Relaxed structures from a DFT study of CHCC adsorbed on Ni/Si-terminated NiSi(111)

They can include metastable forms and reference structures, such as a clean host or a free molecule. Learned potentials proposed many of the starting structures, and made any amorphous part.

A slab (C3HNi42Si48), relaxed in rev-vdW-DF2 with the first 51 atoms held:
94
Lattice="12.2077 0 0 -3.6401 9.4845 0 0 0 22.5" pbc="T T F"
Si 10.925 0.632 6
Si 5.643 3.794 6
Si 0.36 6.955 6
Ni 10.224 2.833 6.214
Ni 4.942 5.995 6.214
Ni -0.341 9.156 6.214
Si 5.426 0.475 6.349
Si 0.144 3.637 6.349
Si 7.069 6.798 6.349
Si 1.746 1.488 6.425
Si 8.671 4.65 6.425
Si 3.389 7.811 6.425
Ni 3.874 2.291 6.56
Ni -1.409 5.453 6.56
Ni 5.516 8.614 6.56
Si 8.455 1.331 6.774
Si 3.172 4.492 6.774
Si -2.11 7.654 6.774
Ni 6.365 2.25 7.511
Ni 1.083 5.412 7.511
Ni 8.008 8.573 7.511
Ni -0.119 1.743 7.78
Ni 6.806 4.905 7.78
Ni 1.523 8.066 7.78
Si 9.998 2.662 8.517
Si 4.716 5.824 8.517
Si -0.567 8.985 8.517
Ni 2.372 1.702 8.731
Ni 9.297 4.863 8.731
Ni 4.015 8.025 8.731
Si 6.102 0.357 8.942
Si 4.499 2.505 8.866
Si 0.82 3.518 8.942
Si -0.783 5.667 8.866
Si 7.745 6.68 8.942
Si 6.142 8.828 8.866
Ni 8.229 1.16 9.077
Ni 2.947 4.321 9.077
Ni -2.336 7.483 9.077
Si 0.603 0.2 9.291
Si 7.528 3.361 9.291
Si 2.246 6.522 9.291
Ni 10.721 1.119 10.028
Ni 5.438 4.28 10.028
Ni 0.156 7.441 10.028
Ni 4.236 0.612 10.297
Ni -1.046 3.773 10.297
Ni 5.879 6.934 10.297
Si 2.147 1.531 11.033
Si 9.072 4.692 11.033
Si 3.789 7.854 11.033
Ni 1.428 3.732 11.246
Ni 8.352 6.894 11.22
Ni 6.72 0.566 11.274
Si 8.873 1.354 11.422
Si 5.196 2.384 11.424
Si 3.58 4.522 11.413
Si -1.723 7.691 11.383
Si -0.14 5.545 11.485
Si 6.822 8.702 11.488
Ni 0.388 0.05 11.623
Ni 7.333 3.176 11.586
Ni 2.02 6.305 11.551
Si -0.312 2.243 11.807
Si 6.596 5.393 11.799
Si 1.332 8.526 11.811
Ni 9.814 3.163 12.547
Ni -0.77 9.437 12.481
Ni 3.312 2.551 12.71
Ni 4.402 6.273 12.714
Ni -2.048 5.837 12.822
Ni 4.934 8.944 12.854
Ni 5.814 2.484 13.623
Si 1.094 3.845 13.623
Si 8.141 6.633 13.611
Si 6.548 0.258 13.662
Ni 0.357 5.948 13.71
Ni 7.325 8.9 13.725
Si 7.916 3.261 13.943
Si 2.494 6.773 13.852
Si 9.549 1.299 14.045
Ni -0.441 2.097 14.03
Si 4.327 4.257 14.016
Ni 6.432 5.045 14.001
Si -1.146 7.649 14.042
Ni 1.002 8.393 14.037
Si -2.728 9.406 14.015
Si 4.157 1.065 14.32
Si -1.245 4.265 14.345
Si 5.831 7.274 14.302
C 2.701 3.458 14.496
C 2.61 2.077 14.778
C 1.274 1.454 14.994
H 0.957 1.473 16.05

A slab (C3HNi42Si48), relaxed in rev-vdW-DF2 with the first 51 atoms held:
94
Lattice="12.2077 0 0 -3.6401 9.4845 0 0 0 22.5" pbc="T T F"
Si 10.925 0.632 6
Si 5.643 3.794 6
Si 0.36 6.955 6
Ni 10.224 2.833 6.214
Ni 4.942 5.995 6.214
Ni -0.341 9.156 6.214
Si 5.426 0.475 6.349
Si 0.144 3.637 6.349
Si 7.069 6.798 6.349
Si 1.746 1.488 6.425
Si 8.671 4.65 6.425
Si 3.389 7.811 6.425
Ni 3.874 2.291 6.56
Ni -1.409 5.453 6.56
Ni 5.516 8.614 6.56
Si 8.455 1.331 6.774
Si 3.172 4.492 6.774
Si -2.11 7.654 6.774
Ni 6.365 2.25 7.511
Ni 1.083 5.412 7.511
Ni 8.008 8.573 7.511
Ni -0.119 1.743 7.78
Ni 6.806 4.905 7.78
Ni 1.523 8.066 7.78
Si 9.998 2.662 8.517
Si 4.716 5.824 8.517
Si -0.567 8.985 8.517
Ni 2.372 1.702 8.731
Ni 9.297 4.863 8.731
Ni 4.015 8.025 8.731
Si 6.102 0.357 8.942
Si 4.499 2.505 8.866
Si 0.82 3.518 8.942
Si -0.783 5.667 8.866
Si 7.745 6.68 8.942
Si 6.142 8.828 8.866
Ni 8.229 1.16 9.077
Ni 2.947 4.321 9.077
Ni -2.336 7.483 9.077
Si 0.603 0.2 9.291
Si 7.528 3.361 9.291
Si 2.246 6.522 9.291
Ni 10.721 1.119 10.028
Ni 5.438 4.28 10.028
Ni 0.156 7.441 10.028
Ni 4.236 0.612 10.297
Ni -1.046 3.773 10.297
Ni 5.879 6.934 10.297
Si 2.147 1.531 11.033
Si 9.072 4.692 11.033
Si 3.789 7.854 11.033
Ni 6.727 0.556 11.216
Ni 1.458 3.713 11.215
Ni 8.353 6.883 11.322
Si 8.855 1.336 11.408
Si 3.599 4.519 11.435
Si -0.069 5.534 11.449
Si -1.721 7.686 11.427
Si 5.168 2.364 11.506
Si 6.809 8.698 11.465
Ni 0.38 0.03 11.606
Ni 7.303 3.174 11.584
Ni 2.049 6.338 11.59
Si -0.326 2.244 11.782
Si 6.571 5.367 11.755
Si 1.34 8.555 11.795
Ni 9.759 3.129 12.531
Ni -0.784 9.482 12.549
Ni 4.466 6.316 12.633
Ni -1.947 5.721 12.758
Ni 3.262 2.62 12.866
Ni 4.911 8.956 12.871
Si 6.526 0.301 13.62
Si 1.246 3.533 13.597
Ni 7.417 8.965 13.638
Ni 5.689 2.53 13.743
Ni 0.423 5.727 13.708
Si 8.312 6.16 13.766
Ni 6.354 5.013 13.938
Si 1.058 0.435 13.976
Si 9.477 1.281 14.008
Ni -0.557 2.006 13.977
Si 7.822 3.239 13.952
Si 4.152 4.393 14.041
Si 2.536 6.393 13.995
Si -1.069 7.519 14.019
Ni 1.115 8.214 13.989
Si 5.888 7.297 14.24
Si 4.167 0.916 14.273
Si -1.141 4.169 14.277
C -2.501 8.298 14.925
C 8.422 7.663 14.967
C 7.138 8.068 15.446
H 6.983 8.747 16.291
